Relaxed structures from a DFT study of an adlayer of CH on Si-terminated HfSi(210) (axes b < c < a)

They can include metastable forms and reference structures, such as a clean host or a free molecule. Learned potentials proposed many of the starting structures, and made any amorphous part.

A slab (C4H4Hf24Si24), relaxed in rev-vdW-DF2 with the first 20 atoms held:
56
Lattice="11.48 0 0 -4.7718 9.3161 0 0 0 20" pbc="T T F"
Si 0.788 1.233 6
Si 4.815 4.577 6
Si -1.598 5.891 6
Si 2.429 9.235 6
Hf 9.566 1.217 6.156
Hf 3.223 2.393 6.156
Hf 7.18 5.875 6.156
Hf 0.837 7.051 6.156
Hf 6.514 2.595 6.669
Hf 0.172 3.771 6.669
Hf 4.129 7.253 6.669
Hf -2.214 8.428 6.669
Si 4.923 0.411 6.825
Si 8.95 3.754 6.825
Si 2.537 5.069 6.825
Si 6.564 8.412 6.825
Si 2.329 3.303 8.543
Si 7.395 4.618 8.543
Si -0.057 7.961 8.543
Si 5.009 9.276 8.543
Hf 4.689 4.619 8.733
Hf -1.65 5.772 8.738
Hf 2.299 9.251 8.734
Hf 0.738 1.113 8.752
Hf 9.196 2.5 9.227
Hf 1.651 6.01 9.217
Hf 4.038 1.317 9.32
Si 6.476 2.505 9.311
Si 0.076 3.8 9.31
Hf 6.791 7.151 9.308
Si 4.082 7.164 9.356
Si -2.316 8.439 9.382
Si -0.181 2.201 11.131
Si 5.024 3.293 11.138
Si 2.658 7.962 11.24
Hf -0.077 8.059 11.222
Hf 5.064 9.177 11.246
Hf 2.266 3.386 11.27
Hf 7.427 4.55 11.265
Si -2.437 6.783 11.281
Hf 6.877 1.288 11.633
Hf -0.741 4.789 11.603
Hf 4.417 5.863 11.686
Hf 1.64 0.23 11.765
Si 4.171 1.239 12.147
Si 9.124 2.624 12.086
Si 1.651 5.889 12.07
Si 6.756 7.184 12.133
C 5.473 0.077 12.822
C 6.549 8.879 12.846
C 2.592 1.817 12.881
C 6.21 5.6 12.876
H 2.462 2.103 13.935
H 6.406 5.267 13.906
H 6.499 9.059 13.931
H 0.892 9.18 13.884

A slab (C4H4Hf24Si24), relaxed in rev-vdW-DF2 with the first 20 atoms held:
56
Lattice="11.48 0 0 -4.7718 9.3161 0 0 0 20" pbc="T T F"
Si 0.788 1.233 6
Si 4.815 4.577 6
Si -1.598 5.891 6
Si 2.429 9.235 6
Hf 9.566 1.217 6.156
Hf 3.223 2.393 6.156
Hf 7.18 5.875 6.156
Hf 0.837 7.051 6.156
Hf 6.514 2.595 6.669
Hf 0.172 3.771 6.669
Hf 4.129 7.253 6.669
Hf -2.214 8.428 6.669
Si 4.923 0.411 6.825
Si 8.95 3.754 6.825
Si 2.537 5.069 6.825
Si 6.564 8.412 6.825
Si 2.329 3.303 8.543
Si 7.395 4.618 8.543
Si -0.057 7.961 8.543
Si 5.009 9.276 8.543
Hf 0.749 1.113 8.729
Hf 4.694 4.623 8.724
Hf -1.637 5.77 8.729
Hf 2.308 9.281 8.724
Hf 4.014 1.343 9.247
Hf 9.176 2.472 9.247
Hf 1.628 6.002 9.247
Hf 6.79 7.13 9.247
Si 6.451 2.518 9.35
Si 0.068 3.769 9.35
Si 4.065 7.176 9.35
Si -2.318 8.427 9.35
Si -0.149 2.146 11.178
Hf 2.294 3.259 11.24
Si 5.002 3.289 11.176
Hf 7.338 4.619 11.243
Si -2.534 6.804 11.178
Hf -0.092 7.918 11.24
Si 2.616 7.947 11.176
Hf 4.952 9.277 11.243
Hf 1.662 0.196 11.699
Hf 6.865 1.244 11.689
Hf -0.723 4.854 11.699
Hf 4.479 5.902 11.689
Si 4.208 1.139 12.129
Si 9.117 2.75 12.13
Si 1.822 5.797 12.129
Si 6.731 7.408 12.129
C 8.657 1.118 12.891
C 2.614 1.71 12.899
C 6.271 5.776 12.891
C 0.229 6.369 12.899
H 8.894 0.836 13.927
H 2.545 2.097 13.926
H 6.507 5.493 13.927
H 0.158 6.756 13.926

A slab (C4H4Hf24Si24), relaxed in rev-vdW-DF2 with the first 20 atoms held:
56
Lattice="11.48 0 0 -4.7718 9.3161 0 0 0 20" pbc="T T F"
Si 0.788 1.233 6
Si 4.815 4.577 6
Si -1.598 5.891 6
Si 2.429 9.235 6
Hf 9.566 1.217 6.156
Hf 3.223 2.393 6.156
Hf 7.18 5.875 6.156
Hf 0.837 7.051 6.156
Hf 6.514 2.595 6.669
Hf 0.172 3.771 6.669
Hf 4.129 7.253 6.669
Hf -2.214 8.428 6.669
Si 4.923 0.411 6.825
Si 8.95 3.754 6.825
Si 2.537 5.069 6.825
Si 6.564 8.412 6.825
Si 2.329 3.303 8.543
Si 7.395 4.618 8.543
Si -0.057 7.961 8.543
Si 5.009 9.276 8.543
Hf 0.75 1.115 8.738
Hf 4.682 4.615 8.73
Hf -1.644 5.778 8.727
Hf 2.301 9.268 8.742
Hf 1.646 6.001 9.213
Hf 4.028 1.325 9.3
Hf 9.178 2.485 9.26
Si 0.065 3.783 9.312
Hf 6.797 7.129 9.254
Si 4.08 7.164 9.344
Si 6.464 2.514 9.358
Si -2.32 8.425 9.367
Si -0.166 2.173 11.149
Si 2.628 7.91 11.148
Si 4.995 3.32 11.175
Hf 7.359 4.639 11.25
Hf -0.109 8.059 11.221
Hf 4.975 9.264 11.249
Hf 2.239 3.373 11.267
Si -2.472 6.788 11.272
Hf -0.718 4.828 11.6
Hf 1.612 0.205 11.688
Hf 4.426 5.904 11.702
Hf 6.862 1.263 11.76
Si 4.063 1.265 12.13
Si 1.663 5.877 12.076
Si 6.739 7.366 12.112
Si 9.155 2.786 12.157
C 5.325 0.095 12.832
C 8.706 1.122 12.87
C 2.477 1.793 12.881
C 6.213 5.765 12.898
H 8.898 0.849 13.918
H 2.336 2.114 13.923
H 6.489 5.468 13.92
H 0.699 9.269 13.914

A slab (C4H4Hf24Si24), relaxed in rev-vdW-DF2 with the first 20 atoms held:
56
Lattice="11.48 0 0 -4.7718 9.3161 0 0 0 20" pbc="T T F"
Si 0.788 1.233 6
Si 4.815 4.577 6
Si -1.598 5.891 6
Si 2.429 9.235 6
Hf 9.566 1.217 6.156
Hf 3.223 2.393 6.156
Hf 7.18 5.875 6.156
Hf 0.837 7.051 6.156
Hf 6.514 2.595 6.669
Hf 0.172 3.771 6.669
Hf 4.129 7.253 6.669
Hf -2.214 8.428 6.669
Si 4.923 0.411 6.825
Si 8.95 3.754 6.825
Si 2.537 5.069 6.825
Si 6.564 8.412 6.825
Si 2.329 3.303 8.543
Si 7.395 4.618 8.543
Si -0.057 7.961 8.543
Si 5.009 9.276 8.543
Hf 4.694 4.617 8.726
Hf 2.309 9.275 8.726
Hf 0.721 1.106 8.761
Hf -1.665 5.764 8.761
Hf 4.045 1.343 9.229
Hf 1.659 6.001 9.229
Si 6.468 2.518 9.333
Hf 9.184 2.508 9.305
Si 0.085 3.787 9.346
Si 4.083 7.176 9.333
Hf 6.799 7.167 9.305
Si -2.301 8.445 9.346
Si -0.067 2.19 11.2
Si 4.976 3.28 11.205
Hf 2.307 3.377 11.178
Si -2.453 6.848 11.2
Si 2.59 7.938 11.205
Hf -0.079 8.035 11.178
Hf 7.432 4.505 11.31
Hf 5.046 9.163 11.31
Hf 1.668 0.16 11.679
Hf 6.822 1.232 11.656
Hf -0.718 4.818 11.679
Hf 4.436 5.89 11.656
Si 4.072 1.226 12.079
Si 1.686 5.884 12.078
Si 9.156 2.567 12.151
Si 6.77 7.225 12.151
C 8.574 1.001 12.894
C 9.051 4.28 12.877
C 6.188 5.659 12.894
C 6.665 8.938 12.877
H 8.793 0.684 13.922
H 8.859 4.427 13.95
H 6.407 5.341 13.922
H 6.474 9.085 13.95

A slab (C6H6Hf24Si24), relaxed in rev-vdW-DF2 with the first 20 atoms held:
60
Lattice="11.48 0 0 -4.7718 9.3161 0 0 0 20" pbc="T T F"
Si 0.788 1.233 6
Si 4.815 4.577 6
Si -1.598 5.891 6
Si 2.429 9.235 6
Hf 9.566 1.217 6.156
Hf 3.223 2.393 6.156
Hf 7.18 5.875 6.156
Hf 0.837 7.051 6.156
Hf 6.514 2.595 6.669
Hf 0.172 3.771 6.669
Hf 4.129 7.253 6.669
Hf -2.214 8.428 6.669
Si 4.923 0.411 6.825
Si 8.95 3.754 6.825
Si 2.537 5.069 6.825
Si 6.564 8.412 6.825
Si 2.329 3.303 8.543
Si 7.395 4.618 8.543
Si -0.057 7.961 8.543
Si 5.009 9.276 8.543
Hf 0.734 1.109 8.743
Hf 4.69 4.612 8.713
Hf -1.667 5.777 8.731
Hf 2.302 9.261 8.725
Hf 1.669 6.01 9.209
Hf 4.041 1.331 9.302
Si 6.481 2.498 9.331
Hf 9.184 2.519 9.306
Si 0.079 3.821 9.302
Si 4.101 7.149 9.32
Hf 6.796 7.154 9.281
Si -2.314 8.459 9.373
Si -0.118 2.22 11.075
Si 5.055 3.313 11.138
Si 2.662 7.905 11.113
Si -2.426 6.856 11.196
Hf -0.05 8.096 11.243
Hf 2.305 3.422 11.264
Hf 7.5 4.53 11.294
Hf 5.096 9.165 11.336
Hf -0.677 4.853 11.646
Hf 6.915 1.228 11.711
Hf 4.462 5.883 11.656
Hf 1.652 0.262 11.765
Si 4.14 1.308 12.135
Si 1.716 5.914 12.085
Si 6.811 7.173 12.144
Si 9.217 2.635 12.161
C 5.362 0.119 12.848
C 8.696 1.046 12.893
C 2.565 1.879 12.875
C 9.124 4.334 12.892
C 6.204 5.619 12.888
C 6.642 8.85 12.885
H 5.59 0.016 13.919
H 8.86 0.775 13.944
H 2.431 2.144 13.933
H 6.441 5.286 13.906
H 8.949 4.512 13.962
H 6.6 8.991 13.975

A slab (C6H6Hf24Si24), relaxed in rev-vdW-DF2 with the first 20 atoms held:
60
Lattice="11.48 0 0 -4.7718 9.3161 0 0 0 20" pbc="T T F"
Si 0.788 1.233 6
Si 4.815 4.577 6
Si -1.598 5.891 6
Si 2.429 9.235 6
Hf 9.566 1.217 6.156
Hf 3.223 2.393 6.156
Hf 7.18 5.875 6.156
Hf 0.837 7.051 6.156
Hf 6.514 2.595 6.669
Hf 0.172 3.771 6.669
Hf 4.129 7.253 6.669
Hf -2.214 8.428 6.669
Si 4.923 0.411 6.825
Si 8.95 3.754 6.825
Si 2.537 5.069 6.825
Si 6.564 8.412 6.825
Si 2.329 3.303 8.543
Si 7.395 4.618 8.543
Si -0.057 7.961 8.543
Si 5.009 9.276 8.543
Hf 0.74 1.108 8.731
Hf 4.692 4.601 8.723
Hf -1.646 5.776 8.723
Hf 2.303 9.271 8.719
Hf 9.177 2.49 9.239
Hf 1.645 6 9.232
Hf 4.026 1.329 9.301
Si 6.475 2.497 9.339
Si 0.065 3.805 9.317
Si 4.09 7.146 9.327
Hf 6.8 7.146 9.3
Si -2.315 8.445 9.353
Si -0.139 2.227 11.073
Si 5.037 3.297 11.138
Si 2.689 7.934 11.093
Hf 2.291 3.379 11.241
Hf 7.414 4.564 11.232
Si -2.478 6.794 11.178
Hf -0.056 8.028 11.306
Hf 5.083 9.221 11.328
Hf 1.631 0.228 11.739
Hf 6.923 1.24 11.745
Hf -0.677 4.885 11.699
Hf 4.488 5.872 11.67
Si 4.12 1.263 12.133
Si 9.213 2.764 12.144
Si 1.842 5.886 12.137
Si 6.784 7.205 12.145
C 5.378 0.151 12.873
C 8.718 1.15 12.901
C 2.55 1.859 12.852
C 6.262 5.614 12.881
C 6.644 8.877 12.905
C 0.244 6.331 12.954
H 8.944 0.886 13.942
H 2.387 2.089 13.915
H 6.46 5.301 13.916
H 5.584 0.068 13.952
H 0.209 6.761 13.962
H 6.556 8.981 13.996

A slab (C6H6Hf24Si24), relaxed in rev-vdW-DF2 with the first 20 atoms held:
60
Lattice="11.48 0 0 -4.7718 9.3161 0 0 0 20" pbc="T T F"
Si 0.788 1.233 6
Si 4.815 4.577 6
Si -1.598 5.891 6
Si 2.429 9.235 6
Hf 9.566 1.217 6.156
Hf 3.223 2.393 6.156
Hf 7.18 5.875 6.156
Hf 0.837 7.051 6.156
Hf 6.514 2.595 6.669
Hf 0.172 3.771 6.669
Hf 4.129 7.253 6.669
Hf -2.214 8.428 6.669
Si 4.923 0.411 6.825
Si 8.95 3.754 6.825
Si 2.537 5.069 6.825
Si 6.564 8.412 6.825
Si 2.329 3.303 8.543
Si 7.395 4.618 8.543
Si -0.057 7.961 8.543
Si 5.009 9.276 8.543
Hf 0.73 1.103 8.739
Hf 4.7 4.609 8.711
Hf -1.656 5.761 8.739
Hf 2.314 9.267 8.711
Hf 4.032 1.35 9.24
Hf 1.646 6.008 9.24
Si 6.474 2.497 9.323
Hf 9.184 2.499 9.279
Si 0.076 3.805 9.348
Si 4.088 7.155 9.323
Hf 6.799 7.157 9.279
Si -2.31 8.463 9.348
Si -0.1 2.182 11.106
Si 5.049 3.271 11.133
Si -2.486 6.84 11.106
Si 2.663 7.929 11.133
Hf 2.347 3.307 11.252
Hf 7.475 4.486 11.309
Hf -0.039 7.965 11.252
Hf 5.089 9.144 11.309
Hf 6.899 1.202 11.645
Hf 4.513 5.86 11.645
Hf 1.702 0.212 11.785
Hf -0.683 4.87 11.785
Si 4.27 1.175 12.13
Si 9.194 2.541 12.143
Si 1.884 5.833 12.13
Si 6.808 7.199 12.143
C 8.636 0.978 12.891
C 2.683 1.792 12.883
C 9.038 4.224 12.882
C 6.25 5.636 12.891
C 0.297 6.45 12.884
C 6.653 8.883 12.882
H 8.841 0.682 13.927
H 2.575 2.079 13.939
H 6.455 5.339 13.927
H 0.189 6.737 13.939
H 8.956 4.357 13.971
H 6.571 9.016 13.971

A slab (C6H6Hf24Si24), relaxed in rev-vdW-DF2 with the first 20 atoms held:
60
Lattice="11.48 0 0 -4.7718 9.3161 0 0 0 20" pbc="T T F"
Si 0.788 1.233 6
Si 4.815 4.577 6
Si -1.598 5.891 6
Si 2.429 9.235 6
Hf 9.566 1.217 6.156
Hf 3.223 2.393 6.156
Hf 7.18 5.875 6.156
Hf 0.837 7.051 6.156
Hf 6.514 2.595 6.669
Hf 0.172 3.771 6.669
Hf 4.129 7.253 6.669
Hf -2.214 8.428 6.669
Si 4.923 0.411 6.825
Si 8.95 3.754 6.825
Si 2.537 5.069 6.825
Si 6.564 8.412 6.825
Si 2.329 3.303 8.543
Si 7.395 4.618 8.543
Si -0.057 7.961 8.543
Si 5.009 9.276 8.543
Hf 0.734 1.099 8.73
Hf 4.687 4.595 8.715
Hf -1.654 5.769 8.742
Hf 2.309 9.27 8.721
Hf 4.033 1.342 9.241
Hf 6.812 7.168 9.235
Si 6.48 2.493 9.34
Hf 9.184 2.504 9.277
Si 0.074 3.801 9.337
Hf 1.665 5.988 9.319
Si 4.103 7.154 9.308
Si -2.306 8.47 9.339
Si -0.09 2.173 11.111
Si -2.504 6.842 11.104
Si 2.679 7.954 11.118
Si 5.125 3.303 11.158
Hf 7.536 4.492 11.239
Hf 2.358 3.382 11.311
Hf -0.069 8.017 11.253
Hf 5.14 9.14 11.338
Hf 4.465 5.869 11.619
Hf 6.903 1.201 11.676
Hf -0.705 4.866 11.737
Hf 1.652 0.177 11.789
Si 4.238 1.226 12.115
Si 9.209 2.538 12.142
Si 6.815 7.019 12.089
Si 1.766 5.914 12.16
C 8.653 0.973 12.893
C 2.639 1.706 12.912
C 9.006 4.232 12.862
C 3.102 4.893 12.941
C 0.181 6.493 12.877
C 6.608 8.677 12.912
H 8.866 0.677 13.928
H 2.58 2.097 13.936
H 8.96 4.402 13.947
H 0.023 6.735 13.938
H 3.057 4.639 14.008
H 6.639 8.822 14.002

A slab (C8H8Hf24Si24), relaxed in rev-vdW-DF2 with the first 20 atoms held:
64
Lattice="11.48 0 0 -4.7718 9.3161 0 0 0 20" pbc="T T F"
Si 0.788 1.233 6
Si 4.815 4.577 6
Si -1.598 5.891 6
Si 2.429 9.235 6
Hf 9.566 1.217 6.156
Hf 3.223 2.393 6.156
Hf 7.18 5.875 6.156
Hf 0.837 7.051 6.156
Hf 6.514 2.595 6.669
Hf 0.172 3.771 6.669
Hf 4.129 7.253 6.669
Hf -2.214 8.428 6.669
Si 4.923 0.411 6.825
Si 8.95 3.754 6.825
Si 2.537 5.069 6.825
Si 6.564 8.412 6.825
Si 2.329 3.303 8.543
Si 7.395 4.618 8.543
Si -0.057 7.961 8.543
Si 5.009 9.276 8.543
Hf 0.726 1.118 8.709
Hf 4.686 4.594 8.708
Hf -1.66 5.776 8.709
Hf 2.3 9.252 8.708
Hf 4.046 1.328 9.289
Si 6.501 2.471 9.322
Hf 9.184 2.506 9.287
Si 0.062 3.832 9.321
Hf 1.66 5.986 9.289
Si 4.116 7.129 9.322
Hf 6.798 7.164 9.287
Si -2.324 8.49 9.321
Si -0.09 2.23 11.066
Si 5.112 3.279 11.069
Si -2.476 6.888 11.066
Si 2.726 7.937 11.069
Hf 2.337 3.487 11.318
Hf 7.549 4.519 11.32
Hf -0.049 8.146 11.318
Hf 5.163 9.177 11.32
Hf 1.683 0.286 11.726
Hf 6.956 1.208 11.719
Hf -0.703 4.944 11.726
Hf 4.571 5.865 11.719
Si 4.15 1.348 12.157
Si 9.262 2.576 12.155
Si 1.764 6.006 12.157
Si 6.877 7.234 12.156
C 5.396 0.229 12.894
C 8.741 0.997 12.887
C 2.565 1.849 12.891
C 9.082 4.238 12.9
C 3.01 4.887 12.894
C 6.355 5.655 12.887
C 0.179 6.507 12.891
C 6.696 8.896 12.9
H 8.909 0.721 13.936
H 2.445 2.159 13.937
H 6.523 5.378 13.936
H 0.059 6.817 13.937
H 5.591 0.139 13.973
H 9.097 4.423 13.983
H 3.205 4.797 13.973
H 6.711 9.082 13.983

A slab (C8H8Hf24Si24), relaxed in rev-vdW-DF2 with the first 20 atoms held:
64
Lattice="11.48 0 0 -4.7718 9.3161 0 0 0 20" pbc="T T F"
Si 0.788 1.233 6
Si 4.815 4.577 6
Si -1.598 5.891 6
Si 2.429 9.235 6
Hf 9.566 1.217 6.156
Hf 3.223 2.393 6.156
Hf 7.18 5.875 6.156
Hf 0.837 7.051 6.156
Hf 6.514 2.595 6.669
Hf 0.172 3.771 6.669
Hf 4.129 7.253 6.669
Hf -2.214 8.428 6.669
Si 4.923 0.411 6.825
Si 8.95 3.754 6.825
Si 2.537 5.069 6.825
Si 6.564 8.412 6.825
Si 2.329 3.303 8.543
Si 7.395 4.618 8.543
Si -0.057 7.961 8.543
Si 5.009 9.276 8.543
Hf 0.726 1.116 8.729
Hf 4.696 4.578 8.694
Hf -1.654 5.767 8.727
Hf 2.305 9.283 8.689
Hf 1.642 5.991 9.237
Hf 4.031 1.325 9.29
Si 6.48 2.487 9.316
Hf 9.185 2.499 9.281
Si 0.067 3.817 9.344
Si 4.103 7.122 9.325
Hf 6.792 7.159 9.297
Si -2.33 8.47 9.345
Si 2.576 7.974 10.965
Si -0.117 2.188 11.085
Si 5.064 3.257 11.105
Si -2.479 6.835 11.095
Hf 2.32 3.404 11.246
Hf 7.52 4.472 11.29
Hf -0.093 8.055 11.314
Hf 5.098 9.077 11.371
Hf 6.884 1.218 11.681
Hf 4.583 5.837 11.669
Hf 1.629 0.24 11.763
Hf -0.672 4.906 11.811
Si 4.118 1.285 12.129
Si 9.22 2.549 12.136
Si 1.921 5.925 12.199
Si 6.872 7.143 12.183
C 3.326 7.329 12.575
C 8.691 0.973 12.85
C 5.364 0.16 12.873
C 2.555 1.886 12.852
C 9.053 4.215 12.87
C 6.333 5.564 12.891
C 6.722 8.807 12.945
C 0.311 6.389 12.953
H 3.059 7.872 13.486
H 8.798 0.702 13.908
H 2.387 2.114 13.914
H 9.088 4.453 13.944
H 6.504 5.229 13.921
H 5.543 0.076 13.956
H 0.269 6.813 13.964
H 6.506 8.862 14.021

A slab (C8H8Hf24Si24), relaxed in rev-vdW-DF2 with the first 20 atoms held:
64
Lattice="11.48 0 0 -4.7718 9.3161 0 0 0 20" pbc="T T F"
Si 0.788 1.233 6
Si 4.815 4.577 6
Si -1.598 5.891 6
Si 2.429 9.235 6
Hf 9.566 1.217 6.156
Hf 3.223 2.393 6.156
Hf 7.18 5.875 6.156
Hf 0.837 7.051 6.156
Hf 6.514 2.595 6.669
Hf 0.172 3.771 6.669
Hf 4.129 7.253 6.669
Hf -2.214 8.428 6.669
Si 4.923 0.411 6.825
Si 8.95 3.754 6.825
Si 2.537 5.069 6.825
Si 6.564 8.412 6.825
Si 2.329 3.303 8.543
Si 7.395 4.618 8.543
Si -0.057 7.961 8.543
Si 5.009 9.276 8.543
Hf 0.747 1.104 8.709
Hf 4.688 4.594 8.694
Hf -1.663 5.77 8.73
Hf 2.307 9.29 8.689
Hf 4.033 1.3 9.296
Si 6.462 2.493 9.314
Hf 9.155 2.497 9.275
Si 0.059 3.808 9.336
Hf 1.653 5.981 9.311
Si 4.104 7.137 9.319
Hf 6.804 7.149 9.29
Si -2.325 8.449 9.37
Si -0.164 2.126 11.024
Si 2.61 8.017 10.995
Si 5.031 3.255 11.11
Si -2.443 6.837 11.184
Hf -0.098 8.091 11.216
Hf 2.263 3.396 11.341
Hf 7.507 4.478 11.299
Hf 5.108 9.134 11.344
Hf 4.506 5.861 11.626
Hf 6.877 1.239 11.694
Hf 1.596 0.232 11.783
Hf -0.621 4.816 11.767
Si 4.1 1.275 12.127
Si 1.753 5.996 12.135
Si 9.217 2.565 12.156
Si 6.826 7.119 12.172
C 3.109 7.203 12.646
C 5.343 0.095 12.826
C 8.661 0.99 12.87
C 2.545 1.795 12.924
C 9.076 4.256 12.854
C 6.247 5.535 12.859
C 6.664 8.773 12.94
C 1.194 4.452 12.953
H 3.021 7.812 13.55
H 8.844 0.698 13.912
H 9.103 4.542 13.917
H 6.41 5.177 13.883
H 0.749 9.306 13.907
H 2.461 2.002 13.999
H 1.093 4.226 14.023
H 6.494 8.842 14.023

A slab (C9H9Hf24Si24), relaxed in rev-vdW-DF2 with the first 20 atoms held:
66
Lattice="11.48 0 0 -4.7718 9.3161 0 0 0 20" pbc="T T F"
Si 0.788 1.233 6
Si 4.815 4.577 6
Si -1.598 5.891 6
Si 2.429 9.235 6
Hf 9.566 1.217 6.156
Hf 3.223 2.393 6.156
Hf 7.18 5.875 6.156
Hf 0.837 7.051 6.156
Hf 6.514 2.595 6.669
Hf 0.172 3.771 6.669
Hf 4.129 7.253 6.669
Hf -2.214 8.428 6.669
Si 4.923 0.411 6.825
Si 8.95 3.754 6.825
Si 2.537 5.069 6.825
Si 6.564 8.412 6.825
Si 2.329 3.303 8.543
Si 7.395 4.618 8.543
Si -0.057 7.961 8.543
Si 5.009 9.276 8.543
Hf 0.745 1.108 8.726
Hf 4.689 4.592 8.69
Hf -1.649 5.747 8.71
Hf 2.31 9.274 8.683
Hf 4.018 1.299 9.293
Si 6.466 2.472 9.307
Hf 9.165 2.495 9.276
Hf 1.653 5.988 9.324
Si 4.099 7.132 9.308
Hf 6.779 7.158 9.291
Si 0.062 3.812 9.381
Si -2.326 8.451 9.35
Si -2.577 6.711 11.005
Si 2.645 8.021 11.005
Si -0.132 2.114 11.054
Si 5.014 3.249 11.068
Hf 7.479 4.426 11.307
Hf -0.076 8.119 11.268
Hf 5.13 9.137 11.321
Hf 2.236 3.374 11.369
Hf 4.472 5.841 11.603
Hf 6.938 1.241 11.697
Hf 1.703 0.103 11.822
Hf -0.676 4.928 11.81
Si 1.78 5.977 12.117
Si 6.731 7.105 12.144
Si 4.137 1.325 12.157
Si 9.267 2.566 12.164
C -1.636 7.328 12.489
C 3.114 7.19 12.658
C 6.239 5.512 12.84
C 5.436 0.236 12.858
C 8.729 0.974 12.858
C 2.552 1.772 12.927
C 9.045 4.232 12.874
C 6.708 8.745 12.931
C 1.172 4.476 12.961
H -2.035 7.127 13.492
H 3.028 7.8 13.561
H 8.878 0.676 13.904
H 9.002 4.511 13.937
H 6.336 5.181 13.882
H 0.647 9.306 13.93
H 2.431 1.947 14.004
H 1.051 4.277 14.034
H 6.517 8.839 14.009

A slab (C9H9Hf24Si24), relaxed in rev-vdW-DF2 with the first 20 atoms held:
66
Lattice="11.48 0 0 -4.7718 9.3161 0 0 0 20" pbc="T T F"
Si 0.788 1.233 6
Si 4.815 4.577 6
Si -1.598 5.891 6
Si 2.429 9.235 6
Hf 9.566 1.217 6.156
Hf 3.223 2.393 6.156
Hf 7.18 5.875 6.156
Hf 0.837 7.051 6.156
Hf 6.514 2.595 6.669
Hf 0.172 3.771 6.669
Hf 4.129 7.253 6.669
Hf -2.214 8.428 6.669
Si 4.923 0.411 6.825
Si 8.95 3.754 6.825
Si 2.537 5.069 6.825
Si 6.564 8.412 6.825
Si 2.329 3.303 8.543
Si 7.395 4.618 8.543
Si -0.057 7.961 8.543
Si 5.009 9.276 8.543
Hf 0.719 1.119 8.717
Hf 4.686 4.605 8.715
Hf -1.614 5.756 8.683
Hf 2.293 9.251 8.71
Hf 4.025 1.318 9.312
Si 6.48 2.47 9.32
Hf 9.172 2.51 9.274
Si 0.074 3.817 9.3
Hf 1.667 5.994 9.275
Si 4.112 7.138 9.337
Hf 6.777 7.165 9.303
Si -2.338 8.481 9.349
Si -2.529 6.672 10.927
Si -0.128 2.243 11.051
Si 5.083 3.287 11.072
Si 2.693 7.934 11.074
Hf 2.322 3.497 11.295
Hf 7.495 4.468 11.317
Hf 5.155 9.2 11.322
Hf -0.202 8.119 11.404
Hf 6.918 1.18 11.716
Hf -0.675 4.875 11.69
Hf 1.669 0.345 11.784
Hf 4.637 5.909 11.754
Si 9.219 2.582 12.128
Si 1.791 5.999 12.146
Si 4.132 1.381 12.192
Si 7.007 7.377 12.392
C -2.438 7.671 12.477
C 3.067 4.892 12.848
C 5.368 0.24 12.905
C 8.658 1.042 12.909
C 2.557 1.922 12.919
C 9.064 4.255 12.859
C 6.423 5.746 12.917
C 0.205 6.443 12.874
C 6.477 9.045 12.958
H -2.189 7.182 13.425
H 8.894 0.795 13.95
H 9.07 4.445 13.941
H 3.284 4.78 13.921
H 0.045 6.691 13.932
H -0.016 0.109 13.971
H 5.525 0.087 13.982
H 2.441 2.234 13.965
H 6.55 5.394 13.951

A slab (C9H9Hf24Si24), relaxed in rev-vdW-DF2 with the first 20 atoms held:
66
Lattice="11.48 0 0 -4.7718 9.3161 0 0 0 20" pbc="T T F"
Si 0.788 1.233 6
Si 4.815 4.577 6
Si -1.598 5.891 6
Si 2.429 9.235 6
Hf 9.566 1.217 6.156
Hf 3.223 2.393 6.156
Hf 7.18 5.875 6.156
Hf 0.837 7.051 6.156
Hf 6.514 2.595 6.669
Hf 0.172 3.771 6.669
Hf 4.129 7.253 6.669
Hf -2.214 8.428 6.669
Si 4.923 0.411 6.825
Si 8.95 3.754 6.825
Si 2.537 5.069 6.825
Si 6.564 8.412 6.825
Si 2.329 3.303 8.543
Si 7.395 4.618 8.543
Si -0.057 7.961 8.543
Si 5.009 9.276 8.543
Hf 0.772 1.098 8.683
Hf 4.678 4.593 8.71
Hf -1.667 5.777 8.717
Hf 2.3 9.264 8.715
Hf 4.052 1.336 9.275
Si 6.497 2.479 9.337
Hf 9.163 2.506 9.305
Si 0.047 3.824 9.348
Hf 1.639 5.976 9.312
Si 4.094 7.127 9.319
Hf 6.786 7.168 9.274
Si -2.312 8.475 9.3
Si -0.141 2.017 10.927
Si 5.079 3.277 11.073
Si -2.512 6.902 11.05
Si 2.7 7.947 11.07
Hf 7.541 4.542 11.321
Hf -0.061 8.156 11.297
Hf 5.112 9.128 11.318
Hf 2.185 3.464 11.402
Hf 1.711 0.219 11.688
Hf 4.532 5.84 11.717
Hf 7.023 1.252 11.757
Hf -0.717 5.005 11.788
Si 4.177 1.342 12.147
Si 6.835 7.239 12.128
Si 1.747 6.044 12.189
Si 9.395 2.72 12.392
C -0.048 3.015 12.477
C 5.452 0.235 12.851
C 8.81 1.087 12.916
C 2.592 1.787 12.873
C 2.983 4.901 12.905
C 6.274 5.699 12.907
C 0.173 6.581 12.922
C 6.679 8.912 12.859
C 8.864 4.385 12.958
H 0.194 2.522 13.425
H 5.671 0.127 13.924
H 2.428 2.043 13.928
H 6.511 5.451 13.946
H 6.694 9.101 13.942
H 8.934 0.739 13.952
H 3.13 4.747 13.983
H -2.409 4.767 13.972
H 0.063 6.896 13.968
